Relaxed structures: amorphous SiO2/HfO2 with an oxide layer of 75% Li and 25% Ag

Each slab has the added oxide between SiO2 below and HfO2 above. Learned potentials melted, quenched and relaxed it. DFT then relaxed only its middle, for up to 12 steps.

A slab (Ag2Hf24Li6O100Si24), relaxed in r2SCAN:
156
Lattice="10.5 0 0 0 10.5 0 0 0 28" pbc="T T F"
O 0.985 2.749 5.239
O 1.237 5.369 5.366
O 4.037 5.784 5.437
O 2.121 0.061 5.613
O 10.129 0.573 5.614
O 2.299 7.861 5.591
O 9.185 4.072 5.822
Si 1.067 1.28 5.948
Si 0.334 4.105 5.936
O 6.572 4.59 5.925
Si 2.515 6.272 5.914
O 8.583 8.67 5.919
O 7.373 2.01 6.001
O 6.233 7.219 5.985
Si 5.492 5.781 6.251
Si 7.741 3.559 6.453
Si 1.964 9.177 6.488
Si 9.562 9.841 6.527
O 6.373 9.893 6.458
Si 7.108 8.425 6.617
Si 7.122 0.737 7.016
O 0.416 9.106 7.038
O 8.574 0.166 7.543
O 1.441 1.63 7.517
O 0.587 4.054 7.537
O 2.531 6.176 7.532
O 5.068 5.57 7.811
O 2.905 9.26 7.814
O 7.752 3.458 8.108
O 3.155 3.699 8.082
O 7.347 8.009 8.177
O 6.284 1.317 8.273
Si 1.657 3.068 8.254
Si 3.575 5.255 8.366
Si 6.864 2.587 9.14
Si 2.756 8.963 9.443
O 9.448 7.885 9.71
O 1.486 7.994 9.677
Si 7.89 8.255 9.682
O 1.311 2.983 9.787
O 3.352 5.518 9.918
O 5.809 3.298 10.055
O 4.002 8.08 10.089
O 7.806 9.801 10.127
O 7.966 1.92 10.176
O 2.57 10.262 10.46
Li 4.622 1.742 10.686
Si 0.214 8.055 10.675
O 7.109 7.421 10.792
Si 3.839 6.675 10.916
Si 7.586 0.581 11.017
Si 1.859 2.955 11.308
Li 7.401 3.595 11.443
O 0.283 9.501 11.437
O 3.406 2.822 11.548
O 6.005 0.623 11.611
O 5.146 6.064 11.622
Li 4.954 3.864 11.663
O 0.206 6.821 11.722
Si 1.52 0.037 11.753
O 1.073 1.594 11.834
O 1.259 4.361 11.95
Si 6.691 6.488 12.041
O 2.725 6.724 12.107
O 7.554 5.209 12.301
O 8.182 0.854 12.514
Si 1.314 5.913 12.488
O 6.319 2.87 12.906
Si 6.64 1.327 13.024
O 2.101 10.215 13.244
O 6.468 7.368 13.404
Li 7.082 4.244 13.84
Ag 3.433 8.187 13.845
O 1.193 5.851 14.072
Ag 0.485 3.758 14.243
O 6.46 0.681 14.488
Si 6.381 7.16 15.011
Hf 1.701 0.158 15.221
O 0.628 1.929 15.24
O 7.145 5.705 15.385
O 7.472 3.246 15.536
O 4.816 7.202 15.494
Li 2.145 5.535 15.612
O 7.292 8.294 15.715
O 0.425 9.343 15.81
O 3.258 9.524 15.852
Hf 7.218 1.381 16.147
Si 7.82 4.574 16.385
O 9.399 4.409 16.831
O 2.06 4.105 16.944
O 2.178 6.818 17.048
O 2.134 1.301 17.07
O 9.136 1.613 17.052
O 5.61 1.892 17.123
Hf 0.554 2.777 17.119
O 9.261 6.939 17.206
Hf 3.825 8.205 17.233
Hf 0.471 8.108 17.357
Li 3.873 2.985 17.454
Hf 7.7 8.244 17.624
O 7.199 10.281 17.716
O 5.759 7.579 17.787
O 7.171 4.809 17.875
O 1.917 9.076 18.316
O 9.483 9.235 18.316
O 4.302 9.861 18.411
O 4.154 4.583 18.463
Hf 2.255 5.401 18.614
Hf 9.388 5.55 18.721
Hf 2.437 0.392 18.793
Hf 9.095 0.62 18.758
Hf 5.644 0.8 18.774
Hf 5.614 5.861 18.833
O 0.454 4.264 18.878
O 0.476 1.458 19.082
O 0.465 6.818 19.18
O 3.808 6.951 19.229
O 3.919 1.773 19.297
O 7.626 6.908 19.308
O 7.462 1.696 19.352
O 2.209 0.47 20.909
O 5.718 0.474 20.906
O 9.219 0.473 20.902
O 2.207 5.722 20.91
O 5.716 5.727 20.906
O 9.213 5.726 20.913
O 2.212 2.994 21.108
O 5.714 2.998 21.099
O 9.213 3.001 21.1
O 2.222 8.247 21.105
O 9.224 8.248 21.105
O 5.721 8.25 21.097
Hf 0.46 1.88 21.391
Hf 3.964 1.883 21.394
Hf 7.466 1.882 21.387
Hf 0.47 7.131 21.399
Hf 3.97 7.134 21.392
Hf 7.47 7.133 21.393
Hf 2.212 4.466 22.494
Hf 5.715 4.468 22.488
Hf 9.213 4.466 22.493
Hf 2.222 9.716 22.494
Hf 5.723 9.716 22.489
Hf 9.223 9.719 22.489
O 0.465 0.505 22.863
O 3.967 0.507 22.862
O 7.475 0.507 22.857
O 0.459 3.314 22.92
O 3.966 3.318 22.919
O 7.462 3.317 22.916
O 0.464 5.755 22.87
O 3.963 5.758 22.86
O 7.462 5.759 22.865
O 0.475 8.563 22.926
O 3.977 8.566 22.92
O 7.47 8.566 22.918

A slab (Ag2Hf24Li6O100Si24), relaxed in r2SCAN:
156
Lattice="10.5 0 0 0 10.5 0 0 0 28" pbc="T T F"
O 5.09 1.649 5.392
O 2.459 2.173 5.407
O 3.092 10.142 5.375
O 7.808 2.2 5.657
O 2.63 7.328 5.681
Si 3.602 1.123 5.877
O 6.095 4.151 5.918
O 10.441 2.784 5.972
O 9.418 0.23 6.135
Si 6.279 2.517 6.109
O 2.141 4.635 6.065
O 0.182 6.115 6.127
Si 3.26 8.761 6.225
Si 1.507 3.139 6.304
Si 9.194 1.832 6.433
O 4.846 8.746 6.448
Si 1.749 6.162 6.457
O 8.343 5.433 6.564
O 9.32 8.074 6.692
Si 6.777 5.261 6.909
O 6.265 6.781 6.864
O 7.219 9.412 6.987
Si 9.443 6.507 7.063
Si 8.832 9.543 7.088
Si 6.088 8.315 7.354
O 3.617 1.126 7.508
O 6.202 2.205 7.708
O 2.619 8.9 7.702
O 1.699 2.822 7.899
O 8.988 1.961 8.058
O 1.749 6.509 8.065
O 6.53 4.688 8.409
Si 3.077 2.262 8.535
O 4.138 3.494 8.635
O 9.324 9.931 8.586
O 9.465 6.393 8.695
Si 5.746 3.326 8.786
Si 2.61 7.685 8.777
O 5.972 8.357 8.987
O 3.969 6.852 9.091
Li 2.303 4.987 9.237
Si 9.332 0.915 9.295
O 2.774 1.74 10.004
O 1.786 8.202 10.005
O 0.249 1.116 10.065
Si 5.063 7.593 10.136
Si 10.006 6.169 10.201
O 6.048 2.838 10.277
O 0.953 5.484 10.301
O 8.174 1.174 10.357
Si 1.585 1.191 11.004
Si 6.739 1.494 11.026
O 8.931 5.215 10.971
O 9.94 7.594 11.013
O 5.762 0.302 11.119
O 5.867 6.645 11.14
O 4.037 8.456 11.145
Si 2.412 8.685 11.408
O 2.094 10.237 11.5
Ag 1.195 3.998 11.752
Li 5.484 3.518 12.2
Li 4.976 9.758 12.279
O 1.542 2.036 12.368
O 6.986 2.311 12.453
Si 8.918 5.223 12.598
Si 10.457 7.687 12.554
O 1.6 7.903 12.567
Si 5.973 6.259 12.795
O 9.204 3.686 13.033
O 7.534 5.834 13.097
O 5.119 4.974 13.173
O 10.107 6.211 13.182
O 9.719 8.93 13.245
O 9.068 1.005 13.27
Si 8.265 2.41 13.468
Ag 2.984 1.012 13.71
O 5.694 7.572 13.664
O 4.289 9.903 13.969
Si 9.019 10.106 14.128
O 7.53 9.707 14.648
O 7.766 2.711 14.935
Li 5.571 4.653 15.148
Hf 5.612 9.024 15.069
O 9.8 10.375 15.5
Li 0.466 1.307 15.602
O 5.011 0.079 16.442
O 4.412 7.998 16.497
O 4.37 4.762 16.582
O 2.031 0.827 16.655
O 6.985 4.712 16.69
O 1.782 4.844 16.683
O 9.534 7.887 16.748
O 6.993 8.063 16.703
O 1.922 8.068 16.816
Hf 8.21 2.919 16.887
O 7.45 0.994 16.997
O 9.488 4.561 16.979
Hf 8.41 9.671 16.965
Li 3.116 3.156 17.145
Hf 3.146 6.293 17.093
Hf 3.19 9.713 17.112
O 10.031 2.09 17.206
Hf 8.41 6.272 17.266
O 4.732 2.621 18.117
Hf 5.8 0.922 18.207
Hf 5.629 4.472 18.216
Hf 0.619 4.631 18.222
Hf 0.803 1.045 18.291
Hf 0.474 8.07 18.255
O 9.934 9.91 18.276
Hf 5.719 8.034 18.352
O 4.564 6.321 18.562
O 1.7 2.865 18.741
O 7.221 2.944 18.703
O 1.885 6.306 18.75
O 9.878 6.334 18.656
O 4.521 9.714 18.673
O 7.147 9.657 18.738
O 7.113 6.353 18.776
O 1.912 9.77 18.764
O 0.715 1.057 20.403
O 5.965 1.052 20.415
O 5.96 4.547 20.417
O 0.71 4.553 20.404
O 5.962 8.043 20.416
O 0.712 8.055 20.405
O 8.493 1.05 20.609
O 3.244 1.052 20.599
O 8.487 4.547 20.617
O 3.24 4.556 20.601
O 8.49 8.049 20.612
O 3.242 8.055 20.601
Hf 2.127 2.803 20.882
Hf 7.376 2.797 20.903
Hf 2.126 6.304 20.885
Hf 7.376 6.298 20.903
Hf 2.127 9.804 20.885
Hf 7.379 9.799 20.899
Hf 4.71 1.05 21.996
Hf 9.968 1.051 21.994
Hf 9.968 4.548 21.995
Hf 4.709 4.551 21.997
Hf 4.709 8.05 21.997
Hf 9.966 8.05 21.995
O 0.763 2.803 22.361
O 3.563 2.803 22.412
O 6.006 2.797 22.376
O 8.82 2.797 22.429
O 0.762 6.301 22.362
O 3.563 6.305 22.416
O 6.007 6.296 22.376
O 8.822 6.301 22.425
O 0.761 9.806 22.36
O 3.563 9.802 22.419
O 6.005 9.8 22.366
O 8.82 9.802 22.425

A slab (Ag2Hf24Li6O100Si24), relaxed in r2SCAN:
156
Lattice="10.5 0 0 0 10.5 0 0 0 28" pbc="T T F"
O 4.387 8.602 5.418
O 2.157 7.042 5.558
O 7.006 9.18 5.583
O 1.742 9.541 5.636
O 4.971 0.527 5.829
O 9.665 8.575 5.846
Si 2.89 8.423 5.994
Si 5.517 9.542 6.135
O 10.315 5.756 6.238
O 5.868 2.868 6.273
O 2.182 4.626 6.298
O 7.888 6.806 6.342
O 10.125 0.453 6.366
O 8.047 4.34 6.442
Si 8.16 8.385 6.417
Si 1.388 6 6.535
Si 0.329 9.527 6.456
O 3.144 2.26 6.581
Si 4.702 1.822 6.74
O 0.4 2.81 6.756
Si 8.85 5.644 6.907
Si 1.938 3.24 7.061
Si 7.188 3.207 7.165
Si 9.874 1.693 7.338
O 8.286 2.009 7.32
O 3.113 8.473 7.611
O 5.635 9.435 7.748
O 8.072 8.752 8.011
O 0.643 9.047 7.994
O 1.496 6.551 8.067
O 4.987 1.571 8.332
O 8.966 5.626 8.53
Si 1.843 8.073 8.535
O 1.97 3.516 8.646
O 6.578 3.609 8.634
O 10.328 1.296 8.822
Si 6.776 9.222 8.875
Si 5.389 2.71 9.407
O 6.381 7.886 9.625
O 3.263 5.721 9.814
Si 2.723 4.215 9.901
O 4.106 3.403 10.025
O 7.034 10.37 9.96
Si 9.005 5.93 10.117
O 2.397 8.06 10.096
Si 9.991 1.137 10.401
Li 7.746 3.742 10.447
O 8.526 1.926 10.522
O 9.751 7.247 10.506
O 9.624 4.476 10.662
O 7.418 5.767 10.687
O 6.068 2.169 10.755
Si 3.347 6.919 10.903
Si 7.237 1.08 11.007
Si 6.502 7.154 11.059
O 9.93 10.26 11.147
O 0.485 2.156 11.16
O 1.76 4.243 11.208
Li 8.876 8.774 11.156
O 4.892 7.027 11.352
Si 0.252 3.705 11.548
Li 0.69 7.286 11.74
O 7.351 7.936 12.128
O 2.56 6.735 12.318
O 7.282 0.779 12.545
O 10.365 6.267 12.959
Li 8.697 6.968 12.982
O 10.331 3.687 13.113
Ag 0.151 0.638 13.441
O 4.29 5.159 13.613
Li 2.231 2.991 13.816
Si 2.929 5.938 13.773
Si 0.134 5.096 13.973
O 1.766 4.82 14.136
Si 7.29 0.732 14.177
Ag 5.182 3.403 14.167
O 6.987 9.662 14.407
O 2.026 1.325 14.511
O 8.724 1.246 14.726
O 5.982 1.516 14.748
O 8.51 7.401 14.719
O 2.689 7.027 14.958
Si 7.172 8.217 15.006
O 5.783 7.394 15.112
Li 4.073 8.408 15.187
O 9.95 5.271 15.406
Hf 2.084 1.238 16.395
O 4.002 10.44 16.413
O 0.242 0.204 16.511
O 0.483 2.709 16.639
Hf 9.274 6.819 16.608
O 0.413 8.094 16.565
O 3.835 2.525 16.668
O 7.327 2.831 16.672
O 7.44 8.264 16.687
O 7.404 0.345 16.777
Hf 5.597 1.324 16.838
Hf 9.155 1.516 16.776
Hf 1.99 6.851 16.944
O 3.927 7.697 17.044
Hf 5.822 6.842 17.118
O 7.691 5.768 17.367
O 2.461 4.988 17.497
O 5.343 5.069 17.848
O 0.162 5.859 17.796
Hf 3.841 3.753 18.225
Hf 0.553 3.963 18.178
Hf 7.243 3.994 18.187
Hf 0.337 9.446 18.168
Hf 3.85 9.39 18.211
O 2.145 10.482 18.214
Hf 7.489 9.541 18.321
O 5.577 10.495 18.442
O 9.197 0.229 18.49
O 9.152 3.08 18.553
O 9.138 8.108 18.619
O 5.642 2.664 18.675
O 2.055 7.973 18.684
O 5.822 7.979 18.739
O 2.123 2.765 18.784
O 0.396 3.946 20.364
O 3.897 3.947 20.365
O 7.399 3.943 20.364
O 0.405 9.197 20.36
O 3.904 9.192 20.36
O 7.398 9.196 20.363
O 0.397 1.421 20.557
O 3.9 1.419 20.551
O 7.395 1.418 20.555
O 0.394 6.67 20.558
O 3.898 6.667 20.561
O 7.402 6.665 20.552
Hf 2.148 2.536 20.844
Hf 5.647 2.538 20.846
Hf 9.146 2.536 20.846
Hf 2.147 7.783 20.843
Hf 5.651 7.784 20.844
Hf 9.147 7.786 20.843
Hf 0.393 5.198 21.949
Hf 7.398 5.2 21.948
Hf 0.399 10.448 21.944
Hf 3.9 10.448 21.942
Hf 7.396 10.45 21.946
Hf 3.895 5.198 21.951
O 2.145 3.902 22.319
O 5.644 3.906 22.321
O 9.145 3.906 22.319
O 2.152 9.152 22.315
O 5.651 9.155 22.317
O 9.152 9.159 22.311
O 2.152 1.094 22.367
O 5.645 1.099 22.374
O 9.146 1.099 22.373
O 2.141 6.345 22.373
O 5.65 6.347 22.372
O 9.143 6.35 22.378

A slab (Ag2Hf24Li6O100Si24), relaxed in r2SCAN:
156
Lattice="10.5 0 0 0 10.5 0 0 0 27" pbc="T T F"
O 2.104 0.169 5.134
O 1.002 2.716 5.071
O 2.278 7.878 5.093
O 9.487 4.816 5.188
O 1.642 5.239 5.2
O 3.65 2.209 5.336
O 10.461 9.365 5.395
Si 0.465 4.179 5.613
Si 2.14 1.703 5.686
Si 1.547 9.244 5.675
O 7.857 9.764 5.742
O 6.905 5.936 5.836
O 4.192 6.049 5.778
Si 2.596 6.413 5.798
O 9.032 7.354 5.779
O 5.622 3.816 5.935
Si 8.516 5.862 6.049
O 6.033 1.217 6.108
Si 9.152 8.893 6.207
Si 4.952 2.414 6.284
Si 5.515 5.344 6.451
Si 6.982 0.121 6.81
O 0.287 3.91 7.203
O 2.01 1.713 7.322
O 1.738 9.137 7.278
O 2.138 6.531 7.353
O 8.753 5.523 7.613
O 6.092 9.52 7.64
O 8.085 0.843 7.793
O 4.447 2.524 7.834
O 9.304 9.105 7.842
O 5.449 5.414 8.087
O 3.814 0.083 8.202
Si 2.284 7.912 8.175
Si 9.769 4.477 8.303
Si 3.244 1.565 8.364
O 3.886 8.082 8.424
Si 4.805 9.402 8.611
Si 9.24 0.026 8.697
O 0.05 0.805 8.897
O 10.457 5.67 9.181
O 9.107 3.55 9.447
Si 5.738 5.489 9.64
O 1.682 7.575 9.64
O 2.774 1.876 9.835
Li 0.934 1.833 9.978
O 6.7 4.29 10.105
O 6.293 6.958 10.106
Si 1.007 6.204 10.202
O 5.335 9.449 10.156
O 8.806 10.064 10.332
O 4.353 5.364 10.426
O 1.862 4.835 10.5
Si 8.187 4.083 10.725
Li 8.136 7.069 11.021
Si 5.762 8.188 11.095
Li 3.592 1.252 11.262
Si 3.235 4.715 11.321
O 8.613 5.362 11.557
O 0.396 6.75 11.596
Si 9.506 10.404 11.738
O 10.453 1.31 11.761
O 8.216 2.823 11.77
O 4.364 7.827 11.87
O 3.731 3.335 11.954
O 7.027 8.395 12.027
O 10.306 9.173 12.466
O 2.885 5.673 12.614
Si 9.327 2.117 12.693
Si 0.483 7.731 12.851
O 8.57 0.624 12.992
Si 3.474 7.141 13.002
O 3.611 1.133 13.121
O 2.077 8.012 13.24
Li 9.185 5.227 13.337
Si 4.022 2.651 13.417
O 9.829 3.076 13.884
O 5.549 2.756 13.989
O 10.21 6.934 14.026
Ag 7.665 8.519 13.997
Li 6.885 1.414 14.106
Li 2.033 4.767 14.23
Ag 2.465 10.171 14.177
O 4.346 6.827 14.289
O 3.322 3.543 14.602
O 0.923 5.001 15.831
O 8.831 5.051 15.765
O 8.869 1.448 15.901
O 8.86 8.604 15.873
O 6.2 1.322 15.979
O 0.875 1.463 15.967
Hf 4.925 3.111 15.978
Hf 9.991 3.225 16.035
O 5.827 5.056 16.041
O 0.864 8.635 15.969
O 6.141 8.61 16.002
O 3.62 8.691 16.014
O 3.697 1.38 16.06
Hf 10.046 6.786 16.106
Hf 4.897 6.957 16.163
Hf 10.064 10.295 16.371
Hf 4.793 10.269 16.522
O 3.283 6.578 17.316
O 3.328 3.471 17.36
Hf 7.403 5.024 17.388
Hf 7.509 1.533 17.497
Hf 2.229 1.58 17.457
Hf 2.034 4.976 17.525
Hf 2.19 8.525 17.465
Hf 7.511 8.511 17.517
O 8.594 3.312 17.558
O 8.586 6.756 17.592
O 8.638 10.262 17.803
O 6.085 3.195 17.857
O 0.775 3.264 17.887
O 0.779 6.785 17.877
O 6.089 6.835 17.937
O 3.316 10.277 17.917
O 6.115 10.249 18.023
O 0.824 10.28 17.958
O 1.966 1.526 19.607
O 7.213 1.522 19.595
O 1.969 5.023 19.614
O 7.216 5.029 19.598
O 1.966 8.518 19.607
O 7.214 8.52 19.602
O 4.686 1.514 19.795
O 9.941 1.524 19.797
O 4.691 5.017 19.804
O 9.942 5.021 19.801
O 4.689 8.515 19.802
O 9.941 8.522 19.795
Hf 0.559 3.272 20.096
Hf 5.802 3.266 20.079
Hf 0.56 6.772 20.092
Hf 5.808 6.767 20.089
Hf 0.557 10.271 20.087
Hf 5.803 10.267 20.084
Hf 3.222 1.513 21.192
Hf 8.469 1.521 21.181
Hf 3.225 5.014 21.197
Hf 8.469 5.021 21.184
Hf 3.222 8.513 21.192
Hf 8.472 8.521 21.184
O 7.177 3.273 21.547
O 1.93 3.266 21.57
O 4.373 3.261 21.614
O 9.617 3.27 21.616
O 1.93 6.773 21.569
O 4.373 6.763 21.619
O 7.179 6.772 21.563
O 9.619 6.773 21.61
O 1.93 10.271 21.558
O 4.373 10.263 21.617
O 7.178 10.277 21.553
O 9.619 10.271 21.61

A slab (Ag2Hf24Li6O100Si24), relaxed in r2SCAN:
156
Lattice="10.5 0 0 0 10.5 0 0 0 28" pbc="T T F"
O 3.56 4.599 5.426
O 1.228 3.155 5.629
O 6.222 5.467 5.68
O 5.62 2.829 5.752
O 1.014 5.761 5.779
O 0.452 0.403 6.023
O 6.392 0.08 6.137
Si 5.069 4.354 6.072
Si 2.032 4.522 6.078
O 8.871 6.285 6.094
O 6.923 8.059 6.201
O 0.21 8.219 6.284
Si 7.275 6.494 6.435
Si 0.953 1.858 6.59
Si 10.4 6.647 6.58
Si 6.131 1.59 6.704
Si 7.186 9.444 7.016
Si 10.399 9.663 6.956
O 8.786 9.761 7.126
O 2.431 1.623 7.199
O 7.603 1.926 7.263
O 10.278 2.245 7.644
O 4.848 4.446 7.679
O 2.263 4.556 7.69
O 5.017 1.381 7.857
O 8.531 4.134 8.019
O 7.056 6.276 8.027
Si 8.781 2.547 8.151
O 0.083 6.417 8.19
Si 3.51 1.493 8.391
O 0.661 9.747 8.402
Si 3.548 4.322 8.648
O 6.623 9.384 8.551
Si 7.683 5.137 8.957
O 3.064 0.186 9.201
O 3.448 2.837 9.296
O 8.614 1.978 9.608
Si 9.87 6.838 9.59
O 9.014 8.236 9.581
Si 1.546 10.256 9.746
O 6.628 4.335 9.922
O 3.598 5.378 9.857
Si 7.533 8.941 9.853
O 8.734 5.762 10.003
O 0.89 1.148 10.347
O 6.518 7.898 10.533
O 0.544 6.528 10.693
O 7.846 10.227 10.8
O 0.344 3.712 10.893
O 1.655 9.162 10.899
Si 8.131 1.311 10.975
O 6.683 2.007 11.338
Si 6.406 3.619 11.378
Si 0.414 2.16 11.539
Si 3.837 5.248 11.453
Si 0.62 5.151 11.576
Li 2.962 8.047 11.598
O 4.867 4.029 11.822
O 4.596 6.652 11.859
O 9.38 1.633 11.961
Si 6.074 7.461 12.016
O 2.276 5.115 12.081
O 7.54 4.054 12.446
O 7.313 6.556 12.537
Li 0.718 8.513 12.492
O 9.896 5.397 12.672
O 1.338 2.301 12.827
O 5.84 8.743 12.932
Si 8.266 5.352 13.066
O 2.345 7.647 13.576
Li 1.814 3.861 13.75
O 9.895 8.377 13.814
Li 6.419 10.402 13.765
Li 1.855 1.083 14.023
Ag 3.546 9.299 14.063
Li 10.048 6.631 14.536
O 4.705 0.409 14.615
O 8.279 5.425 14.658
O 1.327 5.453 14.762
Si 2.535 6.574 14.768
Ag 5.992 7.82 14.841
Si 9.765 9.594 14.81
O 0.648 0.012 14.873
O 4.036 5.952 14.927
O 8.271 10.319 14.874
O 2.236 7.096 16.347
Hf 4.526 0.443 16.533
O 2.649 1.572 16.498
O 9.833 4.037 16.52
O 6.249 4.171 16.481
O 9.845 9.212 16.452
O 6.387 1.483 16.581
O 9.774 6.576 16.6
O 6.436 6.673 16.6
Hf 8.1 5.245 16.684
O 2.828 4.393 16.75
Hf 4.677 5.34 16.806
Hf 1.08 0.158 16.946
Hf 7.936 0.167 16.908
O 9.743 1.232 16.853
Hf 0.934 5.258 16.872
O 5.921 9.491 17.052
O 3.061 9.598 17.11
Hf 9.768 2.748 18.146
Hf 2.801 2.844 18.138
Hf 6.29 2.806 18.123
Hf 9.767 7.936 18.091
Hf 2.583 7.984 18.135
Hf 6.439 7.925 18.16
O 8.036 3.906 18.277
O 8.099 9.134 18.279
O 1.004 3.879 18.404
O 4.598 3.995 18.413
O 4.469 6.908 18.364
O 0.923 9.151 18.376
O 4.508 1.434 18.51
O 1.099 1.389 18.61
O 7.952 1.394 18.634
O 1.026 6.59 18.571
O 8.058 6.598 18.565
O 6.269 2.543 20.25
O 2.782 7.789 20.246
O 6.275 7.792 20.246
O 2.766 2.539 20.253
O 9.76 2.546 20.254
O 9.768 7.793 20.252
O 2.771 0.013 20.442
O 6.275 0.017 20.441
O 9.773 0.016 20.444
O 2.774 5.261 20.445
O 6.274 5.264 20.448
O 9.774 5.267 20.456
Hf 1.022 1.129 20.735
Hf 4.522 1.131 20.73
Hf 8.022 1.135 20.733
Hf 1.027 6.377 20.735
Hf 4.526 6.38 20.732
Hf 8.023 6.383 20.738
Hf 2.772 3.793 21.838
Hf 6.271 3.793 21.838
Hf 9.77 3.794 21.843
Hf 2.776 9.042 21.831
Hf 6.275 9.045 21.83
Hf 9.774 9.046 21.836
O 1.016 2.497 22.208
O 4.521 2.499 22.205
O 8.015 2.501 22.211
O 1.031 7.748 22.202
O 4.53 7.75 22.204
O 8.02 7.752 22.21
O 1.026 4.939 22.268
O 4.52 4.943 22.264
O 8.021 4.944 22.268
O 1.024 10.188 22.261
O 4.524 10.192 22.256
O 8.026 10.195 22.258

A slab (Ag2Hf24Li6O100Si24), relaxed in r2SCAN:
156
Lattice="10.5 0 0 0 10.5 0 0 0 28" pbc="T T F"
O 8.038 7.598 5.405
O 9.515 9.741 5.428
O 1.297 8.131 5.49
O 1.614 5.299 5.608
O 1.598 0.231 5.655
O 8.597 4.931 5.79
O 2.584 2.646 5.904
O 6.602 9.758 5.884
Si 8.099 9.102 6.035
Si 0.568 9.525 5.988
Si 1.216 6.733 6.331
O 4.185 0.449 6.365
O 0.085 3.268 6.402
Si 1.607 3.85 6.412
Si 8.619 6.443 6.369
Si 2.69 1.112 6.487
O 10.165 6.702 6.77
Si 9.147 3.828 6.866
O 7.977 2.748 7.032
Si 5.559 10.349 7.024
O 8.351 9.051 7.646
O 0.426 9.484 7.614
O 7.773 6.522 7.741
O 2.138 6.81 7.666
O 6.371 1.012 7.771
O 2.039 4.202 7.931
O 2.243 1.185 8.057
O 9.152 0.88 8.232
Si 7.746 1.691 8.227
O 5.19 9.317 8.255
O 9.245 4.48 8.374
Si 9.56 9.828 8.402
Si 2.451 5.575 8.679
Si 8.066 5.465 8.922
O 4.051 5.562 8.924
O 6.657 4.666 9.001
O 4.523 1.165 9.367
Si 2.916 1.253 9.573
Si 5.469 5.63 9.736
O 5.935 7.202 9.692
Si 5.266 8.673 9.719
O 7.233 1.794 9.825
O 9.643 9.454 9.927
O 1.575 5.74 10.006
O 8.623 6.271 10.178
Si 5.848 0.951 10.305
O 2.312 0.007 10.392
O 3.845 8.448 10.495
O 6.183 9.816 10.485
O 2.661 2.494 10.603
O 10.301 3.74 10.733
Ag 9.475 1.827 11.046
Si 0.769 4.903 11.15
O 5.5 5.274 11.335
O 1.162 8.471 11.317
Si 2.638 9.204 11.309
Si 10.213 9.186 11.406
O 5.333 1.384 11.726
Si 8.994 6.556 11.714
O 9.084 8.164 12.025
O 10.437 5.973 12.089
O 10.173 0.078 12.227
Si 2.733 2.919 12.197
O 1.939 4.381 12.179
O 7.782 5.99 12.572
Si 6.364 5.234 12.739
O 4.132 3.391 12.835
Li 7.099 9.338 12.753
O 2.978 9.521 12.835
Li 1.521 0.178 13.316
O 1.989 2.004 13.335
O 6.718 3.791 13.315
O 7.296 0.677 13.378
Hf 5.728 2.102 13.492
Li 3.295 5.026 13.504
Li 0.566 3.631 13.59
O 5.615 6.169 13.899
Hf 9.136 0.785 14.022
O 9.63 2.661 14.391
O 7.535 8.023 14.439
Ag 2.875 8.354 14.603
O 10.229 9.617 14.579
O 2.019 4.342 14.768
O 4.519 1.804 14.98
Si 6.512 6.932 15.077
O 0.085 6.608 15.426
Hf 9.372 8.093 15.373
Hf 2.745 2.486 15.507
O 8.495 0.816 15.911
O 7.496 5.879 15.863
O 0.985 1.623 16.124
O 5.628 7.66 16.204
Hf 1.489 5.482 16.307
Hf 9.578 2.68 16.435
O 2.602 7.274 16.399
O 2.968 3.923 16.974
O 0.153 4.225 17.01
O 3.181 1.01 17.195
O 5.622 4.528 17.197
Si 7.144 4.985 17.23
O 9.01 8.765 17.177
O 8.069 3.693 17.256
O 6.385 0.832 17.595
Hf 8.18 0.071 17.767
Hf 1.278 0.864 18.02
O 9.747 1.323 18.067
Hf 5.804 7.714 18.178
Hf 2.712 7.725 18.321
O 4.34 9.079 18.388
Hf 4.673 0.699 18.463
Hf 4.13 4.285 18.487
O 7.239 6.118 18.478
O 4.367 6.383 18.63
O 1.675 5.978 18.65
Li 8.76 7.54 18.658
O 1.598 9.424 18.735
Li 0.68 4.158 18.755
O 1.648 2.507 18.922
O 7.066 9.16 18.86
O 4.835 2.546 19.068
O 3.107 0.684 20.449
O 3.107 7.684 20.448
O 8.357 0.684 20.453
O 3.105 4.184 20.451
O 8.357 4.184 20.455
O 8.359 7.683 20.454
O 0.579 0.684 20.642
O 5.829 0.684 20.646
O 0.577 4.185 20.646
O 5.827 4.182 20.645
O 0.578 7.685 20.645
O 5.831 7.683 20.645
Hf 1.693 2.435 20.933
Hf 6.945 2.434 20.938
Hf 1.692 5.936 20.932
Hf 6.944 5.932 20.936
Hf 1.694 9.434 20.93
Hf 6.945 9.434 20.935
Hf 4.357 0.682 22.035
Hf 9.61 0.683 22.037
Hf 4.356 4.182 22.036
Hf 9.607 4.183 22.04
Hf 4.357 7.683 22.033
Hf 9.608 7.684 22.038
O 3.062 2.436 22.408
O 8.313 2.436 22.413
O 3.061 5.938 22.407
O 8.312 5.935 22.412
O 3.063 9.437 22.405
O 8.313 9.436 22.411
O 0.255 2.432 22.459
O 5.504 2.433 22.463
O 0.254 5.934 22.46
O 5.502 5.932 22.458
O 0.256 9.434 22.458
O 5.504 9.432 22.458
